Computed properties of Al2BiSbTe4 (P2/m)

This crystal was derived from Tl2BiAsTe4 (P2/m; itself a constructed crystal) by replacing Tl by Al, then replacing As by Sb.

How was it computed?
Structure relaxed by r2SCAN in our DFT code. Also run on that structure: the hybrid HSE06 (VASP). Relaxed separately: PBEsol (our DFT code).

Computing times, on virtual CPUs of a shared AMD EPYC server
Method | k-points | One run
r2SCAN (our DFT code) | 6×10×6 | 3.3 min on 1 CPU
r2SCAN (VASP) | 6×10×6 | not given
PBEsol (our DFT code) | 6×10×6 | 1.8 min on 1 CPU
MS2 (VASP) | 6×10×6 | not given
HSE06 (VASP) | 6×8×6 | not given
One run is the wall time to compute the 8-atom cell from scratch, at fixed geometry with those k-points, plus any analysis of its bands, orbitals and charges, which differs between methods. HSE06 (VASP) takes its exact exchange from every second k-point along each axis.

HSE06 tends to make a metal's bands too wide and its moments too large, so a GGA is often nearer to measurement. The density of states is a broadened average over interpolated bands, and can be 20% or more from the value at the Fermi level itself.

What does the calculation predict?
Formation energy (eV/atom): r2SCAN gives −0.091, PBEsol gives −0.118
Volume per atom (Å³): r2SCAN gives 28.41, PBEsol gives 27.14
Bulk modulus (GPa): PBEsol gives 56
Density of states at E_F (states/eV per atom): r2SCAN gives 0.44, HSE06 gives 0.37, PBEsol gives 0.48
Shear modulus (GPa): PBEsol gives 18
Debye temperature from elasticity (K): PBEsol gives 180

It has no band gap in r2SCAN. It has none in HSE06 either. r2SCAN+SOC in our DFT code has no result, as it relaxes the parent to another structure. The hybrid HSE06 in our DFT code has no result, as it relaxes the parent to another structure.

What is known of its stability?
At 0 K, r2SCAN finds it unstable, with imaginary vibration at the zone centre (down to 42i cm⁻¹), though local-orbital LDA in the program CP2K finds no imaginary vibration at the zone centre.

Where are the atoms?
The crystal is monoclinic (P2/m). Its primitive cell in extended XYZ format, in Å:
8
Lattice="7.2644 0 0.0053 0 4.1853 0 -2.4192 0 7.4727" pbc="T T T"
Sb 2.423 0 3.739
Te 0.011 0 5.858
Te 4.834 0 1.62
Te 1.225 2.093 1.635
Te 3.62 2.093 5.843
Al 0 0 0
Al 3.632 2.093 0.003
Bi -1.21 2.093 3.736